Relaxed structures from a DFT study of an adlayer of (CH3)3CN on Si-terminated Mo5Si3(110)

They can include metastable forms and reference structures, such as a clean host or a free molecule. Learned potentials proposed many of the starting structures, and made any amorphous part.

A slab (C28H63Mo50N7Si40), relaxed in rev-vdW-DF2 with the first 35 atoms held:
188
Lattice="14.0363 0 0 -6.6495 11.9353 0 0 0 25" pbc="T T F"
Si 1.071 0.597 6
Si 3.213 1.79 6
Si 5.356 2.984 6
Si 7.498 4.177 6
Si 9.64 5.371 6
Si -2.254 6.564 6
Si -0.111 7.758 6
Si 2.031 8.951 6
Si 4.173 10.145 6
Si 6.316 11.339 6
Mo 5.286 0.589 7.01
Mo 10.893 0.604 7.01
Mo 1.141 2.991 7.01
Mo 9.571 2.977 7.01
Mo -0.181 5.364 7.01
Mo 5.425 5.378 7.01
Mo -4.326 7.765 7.01
Mo 4.104 7.751 7.01
Mo -5.648 10.138 7.01
Mo -0.042 10.152 7.01
Si 8.089 0.597 7.129
Si -1.662 2.984 7.129
Si 2.622 5.371 7.129
Si 6.907 7.758 7.129
Si -2.845 10.145 7.129
Mo 2.634 0.311 8.058
Mo -0.491 0.882 8.058
Mo 6.918 2.699 8.058
Mo 3.793 3.269 8.058
Mo -2.833 5.086 8.058
Mo 8.078 5.656 8.058
Mo 1.451 7.473 8.058
Mo -1.674 8.043 8.058
Mo 5.736 9.86 8.058
Mo 2.611 10.43 8.058
Mo 9.166 1.196 9.432
Si 4.835 1.401 9.39
Si 1.605 2.176 9.359
Mo -0.595 3.593 9.407
Si 9.133 3.8 9.409
Si 5.863 4.557 9.376
Mo 1.569 4.79 9.402
Mo 3.687 5.948 9.404
Si -0.64 6.188 9.4
Si -3.858 6.945 9.384
Mo 5.851 7.166 9.4
Mo 7.971 8.34 9.385
Si 3.655 8.551 9.376
Si 0.419 9.325 9.386
Mo -3.883 9.555 9.412
Mo -1.769 10.727 9.417
Si -6.09 10.956 9.37
Si 4.705 11.736 9.385
Mo 7.065 0.021 9.477
Mo 11.344 2.419 9.49
Mo 5.774 9.844 10.746
Mo 2.653 0.307 10.78
Mo -0.497 0.926 10.761
Mo 6.938 2.703 10.763
Mo 3.758 3.272 10.795
Mo 8.047 5.68 10.769
Mo 1.5 7.435 10.784
Mo -1.653 8.048 10.848
Mo 2.633 10.444 10.767
Mo -2.824 5.104 10.869
Mo 1.092 3.036 11.654
Mo -0.125 5.275 11.728
Mo 5.376 5.444 11.707
Mo 4.189 7.666 11.711
Mo -4.357 7.845 11.684
Si 6.917 7.754 11.747
Mo 8.41 10.083 11.678
Mo -0.007 10.166 11.749
Mo 5.28 0.555 11.752
Mo 10.896 0.646 11.784
Mo 9.573 2.95 11.821
Si 2.63 5.35 11.776
Si -2.837 10.146 11.778
Si 8.139 0.63 11.919
Si -1.636 3.018 11.926
Si 5.313 2.878 12.714
Si 7.555 4.12 12.749
Si 9.561 5.398 12.737
Si -0.032 7.835 12.739
Si 4.211 10.242 12.684
Si 6.361 11.332 12.736
Si 1.099 0.466 12.779
Si 2.058 8.964 12.751
Si 3.252 1.663 12.887
Si -2.234 6.598 12.89
N 0.198 11.829 13.026
N 11.148 2.302 13.103
N 6.148 3.983 13.844
N 10.231 6.734 13.791
N -0.732 6.676 13.914
N 3.506 9.121 13.876
N 2.026 1.159 14.141
H 1.803 5.971 14.305
H 8.781 9.152 14.271
H 5.848 6.512 14.36
H 7.786 7.706 14.375
H 6.013 8.636 14.354
H -0.953 9.855 14.447
H -0.771 1.631 14.527
H 0.807 4.529 14.488
H -2.002 11.282 14.451
H 2.26 11.325 14.55
C 0.126 11.707 14.499
C 11.237 2.33 14.597
H -0.911 3.387 14.604
H -3.005 9.167 14.607
H 3.771 4.713 14.705
H 3.941 6.721 14.703
H 7.538 1.769 14.835
H 10.763 4.449 14.769
H 7.425 5.898 14.841
H 11.164 0.173 14.853
H 5.763 1.643 14.878
C 8.572 8.261 14.885
H 1.248 9.93 14.93
C -1.079 10.862 14.87
H 9.594 1.012 15.004
C -1.341 2.45 14.981
H 9.377 3.363 14.964
C 1.103 5.465 14.983
C 6.696 1.135 15.149
C 6.371 5.945 15.14
C 9.84 7.439 15.072
C 1.345 11.01 15.055
C 10.662 1.074 15.229
C 10.445 3.487 15.187
C 5.889 4.513 15.209
C 5.534 9.082 15.234
H 5.731 10.165 15.214
C -0.114 6.342 15.254
H 1.051 8.177 15.328
C 4.033 8.805 15.256
C -3.111 8.442 15.427
H 4.228 3.218 15.542
C 4.41 4.3 15.497
H -5.548 10.928 15.485
C 1.902 1.009 15.629
C 3.726 7.355 15.569
H -2.15 7.96 15.595
H 13.868 0.221 15.655
H -1.676 4.888 15.716
H 0.764 2.869 15.778
H 2.675 7.238 15.824
H 4.07 1.097 15.922
H 1.626 5.226 15.921
H 8.203 8.589 15.869
H 8.879 5.69 15.988
C 0.342 7.627 15.955
H -1.166 10.782 15.965
H -3.274 11.395 16.019
C -5.805 11.881 15.967
H -1.228 2.409 16.075
H 7.743 3.7 16.09
H 6.317 6.467 16.103
H 6.003 8.678 16.142
H 1.434 11.221 16.128
H 6.729 1.019 16.242
C -1.045 5.616 16.223
C 9.631 6.447 16.226
H -0.49 8.3 16.19
C 3.205 0.513 16.26
H 10.782 1.123 16.325
C 1.561 2.346 16.3
H 2.436 3.003 16.321
H 10.579 3.52 16.281
H -3.395 8.992 16.34
H 3.622 10.705 16.303
C 6.691 3.86 16.357
H 4.31 7.017 16.434
C 3.49 9.628 16.441
H 4.118 4.732 16.465
H 10.551 5.926 16.492
H 6.259 2.911 16.686
H 2.443 9.41 16.67
H -1.677 6.321 16.774
H 0.843 7.369 16.903
H -0.438 5.075 16.966
H 9.284 6.999 17.114
H -5.818 11.722 17.058
H 6.665 4.544 17.219
H 1.246 2.172 17.342
H 4.083 9.332 17.321
H 3.136 0.608 17.356

A slab (C28H63Mo50N7Si40), relaxed in rev-vdW-DF2 with the first 35 atoms held:
188
Lattice="14.0363 0 0 -6.6495 11.9353 0 0 0 25" pbc="T T F"
Si 1.071 0.597 6
Si 3.213 1.79 6
Si 5.356 2.984 6
Si 7.498 4.177 6
Si 9.64 5.371 6
Si -2.254 6.564 6
Si -0.111 7.758 6
Si 2.031 8.951 6
Si 4.173 10.145 6
Si 6.316 11.339 6
Mo 5.286 0.589 7.01
Mo 10.893 0.604 7.01
Mo 1.141 2.991 7.01
Mo 9.571 2.977 7.01
Mo -0.181 5.364 7.01
Mo 5.425 5.378 7.01
Mo -4.326 7.765 7.01
Mo 4.104 7.751 7.01
Mo -5.648 10.138 7.01
Mo -0.042 10.152 7.01
Si 8.089 0.597 7.129
Si -1.662 2.984 7.129
Si 2.622 5.371 7.129
Si 6.907 7.758 7.129
Si -2.845 10.145 7.129
Mo 2.634 0.311 8.058
Mo -0.491 0.882 8.058
Mo 6.918 2.699 8.058
Mo 3.793 3.269 8.058
Mo -2.833 5.086 8.058
Mo 8.078 5.656 8.058
Mo 1.451 7.473 8.058
Mo -1.674 8.043 8.058
Mo 5.736 9.86 8.058
Mo 2.611 10.43 8.058
Mo 7.009 0.018 9.408
Si 4.836 1.435 9.371
Si 1.598 2.185 9.399
Mo 11.296 2.379 9.417
Si 9.091 3.781 9.363
Si 5.872 4.557 9.396
Mo 1.549 4.787 9.424
Mo 3.662 5.962 9.418
Si -0.641 6.178 9.366
Si 10.147 6.948 9.366
Mo 5.843 7.176 9.404
Mo 7.955 8.354 9.403
Si 3.636 8.571 9.38
Si 0.419 9.355 9.399
Mo -3.909 9.574 9.392
Mo -1.797 10.746 9.402
Si -6.09 10.963 9.377
Si 4.681 11.71 9.408
Mo 9.117 1.17 9.484
Mo -0.638 3.557 9.476
Mo 11.187 5.035 10.747
Mo -1.721 8.075 10.718
Mo 2.676 0.317 10.79
Mo 13.527 0.879 10.781
Mo 6.917 2.69 10.837
Mo 3.788 3.285 10.806
Mo 8.06 5.672 10.757
Mo 1.44 7.465 10.827
Mo 5.757 9.82 10.781
Mo 2.573 10.413 10.83
Mo 5.324 0.548 11.674
Mo 9.567 2.951 11.703
Mo -0.222 5.329 11.725
Mo 5.403 5.453 11.715
Mo 4.116 7.677 11.696
Mo -4.357 7.849 11.667
Mo -5.608 10.095 11.701
Mo 10.9 0.624 11.798
Mo 1.131 3.017 11.776
Si 2.605 5.37 11.779
Si 6.911 7.762 11.785
Si -2.864 10.165 11.773
Mo -0.143 10.245 11.755
Si 8.037 0.571 11.904
Si 12.315 2.958 11.923
Si 1.119 0.672 12.709
Si -2.316 6.592 12.673
Si -0.21 7.66 12.672
Si 4.188 10.14 12.718
Si 9.607 5.506 12.755
Si 6.271 11.357 12.761
Si 3.165 1.929 12.876
Si 5.337 3.171 12.857
Si 7.449 4.364 12.886
Si 1.904 8.955 12.871
N 9.299 1.28 13.031
N -0.452 3.702 13.052
N 0.326 8.887 13.847
N 3.419 8.901 13.81
N -6.258 11.352 13.774
N 4.345 2.421 14.153
N 8.715 4.875 14.155
H 5.757 7.782 14.318
H 0.663 5.697 14.422
H 3.882 6.238 14.376
H -2.101 10.111 14.362
H 7.098 1.045 14.504
C 9.259 1.222 14.513
C -0.381 3.83 14.536
H 1.744 4.3 14.461
H -2.297 8.346 14.501
H 11.266 1.898 14.566
H 11.507 4.167 14.632
H 7.581 8.863 14.569
H -4.729 9.192 14.572
H 2.278 11.009 14.607
H 7.721 2.69 14.697
H 0.678 1.977 14.82
H 10.052 3.178 14.822
H -3.842 11.348 14.813
H 12.964 1.799 14.911
C 0.814 4.707 14.877
H -1.548 5.603 14.906
H 7.399 7.004 14.878
H 3.966 11.526 14.884
C 7.884 1.647 14.98
H 2.3 6.754 14.994
H 9.818 7.221 14.996
C -1.867 9.235 14.985
H 5.633 9.423 14.998
C 10.319 2.146 15.057
C -1.611 4.526 15.1
C 3.838 8.286 15.112
C 5.337 8.377 15.138
C 8.368 9.385 15.112
H -0.043 11.228 15.108
C 2.911 11.779 15.057
C -0.24 2.458 15.176
C 3.381 6.83 15.158
C -0.357 9.113 15.186
C -5.916 10.884 15.156
H 6.49 5.603 15.433
C 4.372 2.487 15.65
C 8.66 5.452 15.55
C 7.364 6.225 15.639
C -4.604 11.517 15.588
H 4.413 0.301 15.66
H 6.335 3.427 15.656
H -0.61 7.022 15.741
H 6.009 11.173 15.728
H 1.946 0.653 15.769
H 2.177 2.415 15.793
H 4.964 4.553 15.767
H -3.265 5.964 15.818
C 9.796 6.455 15.778
C 0.077 10.416 15.833
H 0.906 4.827 15.967
H -2.354 9.354 15.966
H 7.807 1.558 16.073
H 10.438 2.031 16.146
C 5.344 3.575 16.086
H 2.89 3.997 16.1
H 3.611 6.395 16.144
C -0.114 7.922 16.123
H 5.737 8.037 16.099
H 8.448 8.975 16.13
H 2.734 11.786 16.143
C 4.801 1.137 16.248
C 3.029 2.922 16.242
H -1.678 4.37 16.189
H 1.105 10.411 16.192
C 7.014 11.257 16.165
H 5.888 1.05 16.267
H -0.197 2.548 16.273
H 0.948 7.693 16.259
C 3.338 9.004 16.374
H 2.254 9.101 16.406
H 13.782 0.353 16.517
H 3.795 9.992 16.485
H -4.25 11.051 16.521
H 8.04 3.616 16.628
H 7.248 6.691 16.631
C 8.754 4.438 16.705
H 9.637 6.957 16.747
H -0.576 10.621 16.695
H 9.763 4.019 16.798
H 7.06 10.592 17.041
H -0.545 8.147 17.112
H 5.441 3.582 17.184
H 3.642 8.401 17.244
H 4.44 1.034 17.284
H 3.021 2.721 17.325
H 8.535 4.98 17.639

A slab (C28H63Mo50N7Si40), relaxed in rev-vdW-DF2 with the first 35 atoms held:
188
Lattice="14.0363 0 0 -6.6495 11.9353 0 0 0 25" pbc="T T F"
Si 1.071 0.597 6
Si 3.213 1.79 6
Si 5.356 2.984 6
Si 7.498 4.177 6
Si 9.64 5.371 6
Si -2.254 6.564 6
Si -0.111 7.758 6
Si 2.031 8.951 6
Si 4.173 10.145 6
Si 6.316 11.339 6
Mo 5.286 0.589 7.01
Mo 10.893 0.604 7.01
Mo 1.141 2.991 7.01
Mo 9.571 2.977 7.01
Mo -0.181 5.364 7.01
Mo 5.425 5.378 7.01
Mo -4.326 7.765 7.01
Mo 4.104 7.751 7.01
Mo -5.648 10.138 7.01
Mo -0.042 10.152 7.01
Si 8.089 0.597 7.129
Si -1.662 2.984 7.129
Si 2.622 5.371 7.129
Si 6.907 7.758 7.129
Si -2.845 10.145 7.129
Mo 2.634 0.311 8.058
Mo -0.491 0.882 8.058
Mo 6.918 2.699 8.058
Mo 3.793 3.269 8.058
Mo -2.833 5.086 8.058
Mo 8.078 5.656 8.058
Mo 1.451 7.473 8.058
Mo -1.674 8.043 8.058
Mo 5.736 9.86 8.058
Mo 2.611 10.43 8.058
Mo 7.01 0.018 9.409
Si 4.836 1.434 9.371
Si 1.599 2.185 9.4
Mo 11.297 2.38 9.417
Si 9.092 3.782 9.362
Si 5.873 4.557 9.397
Mo 1.55 4.787 9.424
Mo 3.663 5.962 9.418
Si -0.64 6.178 9.366
Si 10.148 6.948 9.367
Mo 5.843 7.176 9.404
Mo 7.956 8.353 9.402
Si 3.637 8.571 9.38
Si 0.42 9.354 9.4
Mo -3.908 9.573 9.392
Mo -1.796 10.746 9.403
Si -6.089 10.963 9.376
Si 4.681 11.71 9.406
Mo 9.118 1.17 9.484
Mo -0.637 3.557 9.476
Mo 11.189 5.035 10.748
Mo -1.72 8.074 10.719
Mo 2.677 0.316 10.79
Mo 13.529 0.88 10.782
Mo 6.92 2.689 10.837
Mo 3.789 3.284 10.807
Mo 8.062 5.671 10.758
Mo 1.442 7.465 10.828
Mo 5.758 9.82 10.781
Mo 2.575 10.413 10.83
Mo 5.327 0.547 11.675
Mo 9.569 2.953 11.701
Mo -0.219 5.328 11.725
Mo 5.404 5.451 11.716
Mo 4.119 7.677 11.697
Mo -4.356 7.848 11.667
Mo -5.607 10.094 11.7
Mo 10.904 0.625 11.795
Mo 1.133 3.017 11.777
Si 2.608 5.369 11.779
Si 6.912 7.761 11.783
Si -2.861 10.165 11.775
Mo -0.14 10.244 11.757
Si 8.041 0.571 11.906
Si 12.32 2.96 11.926
Si 1.121 0.67 12.709
Si -2.315 6.591 12.674
Si -0.208 7.658 12.672
Si 4.19 10.143 12.716
Si 9.608 5.507 12.757
Si 6.274 11.357 12.762
Si 3.166 1.926 12.876
Si 5.34 3.166 12.856
Si 7.449 4.364 12.886
Si 1.908 8.954 12.872
N 9.308 1.284 13.028
N -0.447 3.705 13.057
N 3.423 8.909 13.813
N -6.254 11.349 13.773
N 0.334 8.877 13.85
N 4.351 2.406 14.152
N 8.714 4.877 14.157
H 5.759 7.767 14.312
H 0.69 5.699 14.409
H 3.873 6.25 14.38
H -2.103 10.073 14.373
H 7.127 1.046 14.5
C 9.28 1.236 14.511
H 11.28 1.927 14.531
C -0.364 3.839 14.541
H 1.767 4.298 14.459
H -2.277 8.308 14.54
H 7.598 8.856 14.554
H -4.713 9.187 14.573
H 2.316 11.022 14.616
H 7.732 2.696 14.706
H 11.526 4.19 14.651
H 0.668 1.969 14.814
H 10.063 3.199 14.804
H -3.834 11.347 14.807
C 0.837 4.711 14.871
H -1.52 5.622 14.915
H 7.404 7.007 14.887
H 4.001 11.552 14.887
C 7.906 1.653 14.982
H 12.955 1.823 14.95
C 10.34 2.17 15.038
H 2.302 6.774 15.018
H 9.827 7.211 15.002
C -1.853 9.209 15.006
H 5.653 9.42 14.962
C -1.587 4.546 15.111
C 3.85 8.298 15.114
C 5.35 8.379 15.125
C 8.38 9.378 15.106
H -0.053 11.222 15.075
C 2.944 11.798 15.062
C -0.231 2.469 15.188
C 3.385 6.846 15.169
C -0.339 9.107 15.193
C -5.908 10.877 15.153
H 6.491 5.607 15.437
C 4.376 2.49 15.65
C 8.66 5.449 15.555
C 7.367 6.226 15.646
C -4.596 11.509 15.585
H 2.184 2.418 15.729
H 6.328 3.448 15.663
H 4.942 4.562 15.704
H 6.02 11.144 15.739
H 4.32 0.31 15.817
H 1.951 0.644 15.774
H -3.263 5.952 15.827
C 9.8 6.446 15.785
H -0.554 7.02 15.778
C 0.088 10.425 15.814
H 0.931 4.84 15.96
H -2.33 9.338 15.99
H 5.905 1.02 16.113
H 7.828 1.557 16.075
H 10.479 2.058 16.125
C 5.327 3.601 16.067
C -0.073 7.934 16.145
H 5.755 8.053 16.09
H 8.452 8.964 16.123
H 2.77 11.808 16.148
C 3.021 2.892 16.239
H 2.883 3.974 16.165
H -1.647 4.393 16.202
H 3.626 6.41 16.152
H 1.123 10.438 16.155
C 7.027 11.248 16.165
C 4.837 1.164 16.264
H -0.16 2.566 16.284
H 0.993 7.726 16.282
C 3.369 9.027 16.377
H 2.286 9.146 16.417
H 13.784 0.35 16.502
H 3.844 10.008 16.484
H -4.24 11.036 16.515
H 8.025 3.619 16.637
H 7.251 6.689 16.639
C 8.75 4.433 16.708
H -0.553 10.638 16.682
H 9.754 4.002 16.796
H 9.641 6.95 16.753
H 7.09 10.596 17.05
H -0.505 8.166 17.132
H 5.401 3.651 17.166
H 3.667 8.421 17.247
H 2.978 2.617 17.304
H 4.646 1.159 17.351
H 8.542 4.978 17.643

A slab (C32H72Mo50N8Si40), relaxed in rev-vdW-DF2 with the first 35 atoms held:
202
Lattice="14.0363 0 0 -6.6495 11.9353 0 0 0 25" pbc="T T F"
Si 1.071 0.597 6
Si 3.213 1.79 6
Si 5.356 2.984 6
Si 7.498 4.177 6
Si 9.64 5.371 6
Si -2.254 6.564 6
Si -0.111 7.758 6
Si 2.031 8.951 6
Si 4.173 10.145 6
Si 6.316 11.339 6
Mo 5.286 0.589 7.01
Mo 10.893 0.604 7.01
Mo 1.141 2.991 7.01
Mo 9.571 2.977 7.01
Mo -0.181 5.364 7.01
Mo 5.425 5.378 7.01
Mo -4.326 7.765 7.01
Mo 4.104 7.751 7.01
Mo -5.648 10.138 7.01
Mo -0.042 10.152 7.01
Si 8.089 0.597 7.129
Si -1.662 2.984 7.129
Si 2.622 5.371 7.129
Si 6.907 7.758 7.129
Si -2.845 10.145 7.129
Mo 2.634 0.311 8.058
Mo -0.491 0.882 8.058
Mo 6.918 2.699 8.058
Mo 3.793 3.269 8.058
Mo -2.833 5.086 8.058
Mo 8.078 5.656 8.058
Mo 1.451 7.473 8.058
Mo -1.674 8.043 8.058
Mo 5.736 9.86 8.058
Mo 2.611 10.43 8.058
Mo 9.17 1.188 9.362
Si 4.832 1.406 9.383
Si 1.605 2.175 9.368
Mo -0.597 3.581 9.405
Si 9.1 3.785 9.366
Si 5.872 4.573 9.412
Mo 1.544 4.786 9.404
Si -0.648 6.186 9.371
Si -3.864 6.954 9.378
Mo 5.823 7.161 9.414
Si 3.642 8.577 9.395
Si 0.41 9.341 9.389
Mo -3.923 9.546 9.385
Mo -1.785 10.734 9.428
Si -6.101 10.951 9.375
Si 4.692 11.724 9.39
Mo 7.044 0.01 9.455
Mo 11.333 2.413 9.481
Mo 3.651 5.957 9.492
Mo 7.926 8.321 9.479
Mo -0.477 0.928 10.723
Mo -2.803 5.078 10.745
Mo 8.051 5.639 10.732
Mo 1.429 7.446 10.749
Mo 2.661 0.315 10.782
Mo 6.927 2.698 10.757
Mo 3.76 3.298 10.751
Mo -1.67 8.056 10.789
Mo 5.688 9.829 10.759
Mo 2.598 10.435 10.79
Si 8.256 0.711 11.697
Mo 9.595 2.97 11.701
Mo 1.103 3.061 11.673
Mo -0.157 5.308 11.684
Mo 9.677 7.732 11.73
Si -2.979 10.072 11.68
Mo 8.349 10.136 11.72
Mo 10.9 0.516 11.779
Mo 5.315 0.583 11.813
Mo 5.5 5.368 11.839
Mo 4.106 7.764 11.771
Mo -0.046 10.176 11.827
Si -1.622 2.996 11.919
Si 2.58 5.351 11.904
Si 6.832 7.749 11.941
Si 5.376 2.986 12.693
Si 9.586 5.314 12.693
Si 2.046 8.922 12.714
Si 6.316 11.346 12.675
Si 1.087 0.519 12.767
Si 3.284 1.726 12.795
Si -2.346 6.614 12.792
Si -0.161 7.858 12.819
N 11.117 2.262 13
N 3.839 6.053 13.037
N 8.154 8.462 13.017
N -0.528 11.455 13.253
Si 4.007 10.382 13.454
Si 7.209 4.564 13.632
N 2.054 1.337 14.054
N -1.105 6.956 14.071
H -3.573 8.844 14.28
H -4.456 10.38 14.283
H 8.865 2.493 14.377
H 13.022 1.571 14.549
C 11.012 2.303 14.484
H 3.289 3.96 14.501
H -1.952 4.178 14.474
H 1.564 5.96 14.476
C 3.73 6.062 14.52
C 8.329 8.623 14.491
H 9.451 0.808 14.585
H 5.763 6.701 14.69
H 2.228 7.609 14.688
H 4.558 8.029 14.714
C -4.418 9.379 14.735
H -1.878 9.804 14.694
H 7.101 10.399 14.75
H -2.693 11.386 14.707
C -0.539 11.486 14.708
H 10.329 4.329 14.771
H 9.221 6.675 14.773
H 5.354 1.579 14.914
C 9.614 1.854 14.87
H 0.675 9.712 14.888
H 7.118 1.447 14.98
H 0.17 2.876 15.017
C 11.221 3.721 14.974
C 2.361 6.548 14.95
H 6.235 8.878 14.993
H 1.587 11.216 14.96
H 11.811 0.355 15.052
C 12.088 1.417 15.101
H 4.957 4.333 15.055
C 3.909 4.658 15.081
H -0.199 4.846 15.101
H 7.492 6.727 15.114
C 4.778 7.008 15.055
C 7.193 9.377 15.135
N 3.974 10.423 15.085
C -1.847 10.817 15.113
N 7.183 4.37 15.241
C 8.42 7.29 15.195
C 6.18 0.955 15.263
C 0.65 10.737 15.263
H 1.65 3.731 15.443
C 1.825 1.574 15.519
H 0.119 0.202 15.591
H -3.142 6.04 15.583
C -1.096 6.77 15.576
C 1.034 2.865 15.686
H -4.24 9.483 15.816
H 3.822 2.415 15.87
H -2.982 7.773 15.947
H 0.655 8.001 15.942
H 9.465 1.952 15.951
C -0.419 5.449 15.983
H 2.272 6.464 16.041
C 1.048 0.407 16.131
H 11.39 3.727 16.057
H 3.571 4.628 16.129
C -2.529 6.789 16.089
H 4.796 7.005 16.15
H -4.995 11.432 16.142
H 12.265 1.686 16.154
H -0.892 8.848 16.204
H 7.405 9.447 16.208
H -1.942 10.759 16.21
C 3.129 1.697 16.314
H 8.63 7.459 16.261
C -0.37 7.896 16.299
H 3.634 0.732 16.412
H 6.127 0.887 16.355
H 0.591 10.721 16.36
H 0.522 5.626 16.513
C 3.844 10.347 16.538
H 1.961 9.235 16.568
H 8.963 0.005 16.746
H 0.678 2.973 16.723
C 7.364 4.398 16.687
H -1.059 4.863 16.654
H 9.257 5.505 16.701
H 3.401 8.22 16.765
H 9.437 3.745 16.859
H 5.932 10.897 16.94
H 7.536 2.246 17.045
H 6.748 6.504 17.009
C 2.953 9.184 17.015
H 10.629 0.54 17.066
H 5.857 2.867 17.094
C 8.821 4.605 17.137
H 5.595 9.143 17.083
H 0.783 0.655 17.171
H 5.44 5.308 17.206
H -2.535 6.559 17.166
C 3.274 11.644 17.171
H 2.884 2.053 17.328
C 6.902 3.086 17.348
C 5.196 10.147 17.257
C 6.508 5.497 17.365
H -0.32 7.642 17.37
H 2.836 9.229 18.11
H 8.858 4.703 18.233
H 3.126 11.468 18.248
H 5.037 10.259 18.34
H 6.977 3.189 18.442
H 6.697 5.47 18.449

A slab (C32H72Mo50N8Si40), relaxed in rev-vdW-DF2 with the first 35 atoms held:
202
Lattice="14.0363 0 0 -6.6495 11.9353 0 0 0 25" pbc="T T F"
Si 1.071 0.597 6
Si 3.213 1.79 6
Si 5.356 2.984 6
Si 7.498 4.177 6
Si 9.64 5.371 6
Si -2.254 6.564 6
Si -0.111 7.758 6
Si 2.031 8.951 6
Si 4.173 10.145 6
Si 6.316 11.339 6
Mo 5.286 0.589 7.01
Mo 10.893 0.604 7.01
Mo 1.141 2.991 7.01
Mo 9.571 2.977 7.01
Mo -0.181 5.364 7.01
Mo 5.425 5.378 7.01
Mo -4.326 7.765 7.01
Mo 4.104 7.751 7.01
Mo -5.648 10.138 7.01
Mo -0.042 10.152 7.01
Si 8.089 0.597 7.129
Si -1.662 2.984 7.129
Si 2.622 5.371 7.129
Si 6.907 7.758 7.129
Si -2.845 10.145 7.129
Mo 2.634 0.311 8.058
Mo -0.491 0.882 8.058
Mo 6.918 2.699 8.058
Mo 3.793 3.269 8.058
Mo -2.833 5.086 8.058
Mo 8.078 5.656 8.058
Mo 1.451 7.473 8.058
Mo -1.674 8.043 8.058
Mo 5.736 9.86 8.058
Mo 2.611 10.43 8.058
Mo 9.17 1.187 9.362
Si 4.832 1.406 9.382
Si 1.605 2.175 9.367
Mo -0.596 3.581 9.405
Si 9.101 3.784 9.365
Si 5.872 4.573 9.412
Mo 1.544 4.785 9.404
Si -0.648 6.186 9.371
Si -3.864 6.953 9.378
Mo 5.823 7.162 9.414
Si 3.641 8.577 9.396
Si 0.41 9.342 9.388
Mo -3.923 9.546 9.385
Mo -1.785 10.734 9.428
Si -6.102 10.95 9.375
Si 4.692 11.723 9.389
Mo 7.043 0.01 9.455
Mo 11.333 2.412 9.481
Mo 3.65 5.957 9.491
Mo 7.926 8.321 9.479
Mo -0.476 0.928 10.722
Mo -2.804 5.077 10.745
Mo 8.051 5.639 10.732
Mo 1.428 7.445 10.748
Mo 2.661 0.315 10.782
Mo 6.928 2.699 10.757
Mo 3.761 3.298 10.751
Mo -1.671 8.056 10.789
Mo 5.688 9.83 10.761
Mo 2.598 10.435 10.794
Si 8.256 0.711 11.697
Mo 9.594 2.97 11.7
Mo 1.103 3.061 11.673
Mo -0.157 5.307 11.684
Mo 9.676 7.731 11.729
Si -2.98 10.072 11.68
Mo 8.348 10.136 11.72
Mo 10.9 0.518 11.775
Mo 5.315 0.583 11.813
Mo 5.499 5.369 11.84
Mo 4.105 7.768 11.775
Mo -0.047 10.175 11.826
Si -1.621 2.996 11.918
Si 2.581 5.351 11.903
Si 6.832 7.748 11.94
Si 5.376 2.987 12.693
Si 9.585 5.313 12.693
Si 2.041 8.919 12.713
Si 6.317 11.349 12.676
Si 1.088 0.519 12.767
Si 3.285 1.726 12.795
Si -2.348 6.613 12.791
Si -0.163 7.856 12.819
N 11.118 2.261 12.997
N 3.839 6.053 13.036
N 8.153 8.461 13.016
N -0.529 11.453 13.252
Si 4.018 10.361 13.437
Si 7.208 4.563 13.632
N 2.055 1.337 14.053
N -1.107 6.955 14.072
H -3.573 8.84 14.279
H -4.454 10.377 14.282
H 8.865 2.487 14.366
H 13.021 1.569 14.548
C 11.011 2.3 14.481
H 3.288 3.959 14.498
H -1.955 4.176 14.475
H 1.563 5.955 14.476
C 3.728 6.061 14.52
C 8.329 8.621 14.49
H 9.451 0.802 14.578
H 5.761 6.698 14.689
H 2.224 7.605 14.687
H 4.558 8.027 14.718
C -4.417 9.376 14.734
H -1.88 9.803 14.694
H 7.104 10.399 14.749
H -2.694 11.386 14.707
C -0.54 11.482 14.707
H 10.326 4.324 14.771
H 9.216 6.671 14.772
H 5.361 1.578 14.914
C 9.612 1.849 14.863
H 0.663 9.703 14.886
H 11.81 0.35 15.044
H 7.124 1.44 14.982
H 0.167 2.872 15.024
C 11.219 3.717 14.973
C 2.359 6.545 14.95
H 6.235 8.879 14.992
H 1.586 11.2 14.951
C 12.086 1.412 15.097
H 4.956 4.331 15.054
C 3.907 4.656 15.079
H -0.203 4.842 15.099
H 7.488 6.728 15.114
C 4.777 7.005 15.056
C 7.195 9.377 15.134
N 3.978 10.416 15.069
C -1.849 10.816 15.113
N 7.182 4.367 15.241
C 8.418 7.288 15.194
C 6.185 0.951 15.263
C 0.647 10.728 15.259
H 1.649 3.731 15.44
C 1.828 1.574 15.519
H 0.122 0.203 15.593
H -3.145 6.035 15.577
C -1.101 6.767 15.576
C 1.035 2.863 15.688
H -4.239 9.48 15.815
H 9.459 1.949 15.943
H 3.826 2.413 15.866
H -2.987 7.767 15.948
C -0.422 5.445 15.981
H 2.271 6.461 16.041
H 0.65 7.996 15.953
C 1.052 0.406 16.131
H 11.388 3.721 16.056
H 3.57 4.625 16.127
C -2.534 6.782 16.086
H -4.991 11.43 16.139
H 12.262 1.678 16.151
H 4.796 6.999 16.15
H -0.899 8.844 16.208
H 7.406 9.446 16.207
H -1.943 10.759 16.21
C 3.132 1.697 16.312
H 8.628 7.456 16.26
C -0.377 7.891 16.304
H 3.637 0.732 16.411
H 6.131 0.881 16.355
H 0.593 10.715 16.356
H 0.52 5.623 16.509
H 1.967 9.221 16.534
C 3.844 10.342 16.522
H 8.962 0 16.727
H 0.685 2.973 16.727
C 7.362 4.394 16.687
H -1.06 4.859 16.653
H 9.255 5.502 16.702
H 3.408 8.215 16.765
H 9.435 3.741 16.858
H 5.93 10.893 16.933
H 10.627 0.535 17.05
H 7.534 2.243 17.046
H 6.746 6.5 17.01
C 2.951 9.179 16.997
H 5.856 2.863 17.093
C 8.819 4.6 17.137
H 5.594 9.139 17.075
H 0.791 0.652 17.172
H 5.438 5.305 17.207
H -2.542 6.548 17.162
C 5.193 10.143 17.246
C 3.272 11.639 17.154
H 2.89 2.056 17.325
C 6.9 3.083 17.348
C 6.506 5.494 17.365
H -0.333 7.635 17.375
H 2.817 9.234 18.09
H 8.856 4.698 18.234
H 3.122 11.463 18.23
H 5.029 10.255 18.329
H 6.973 3.186 18.442
H 6.695 5.466 18.45
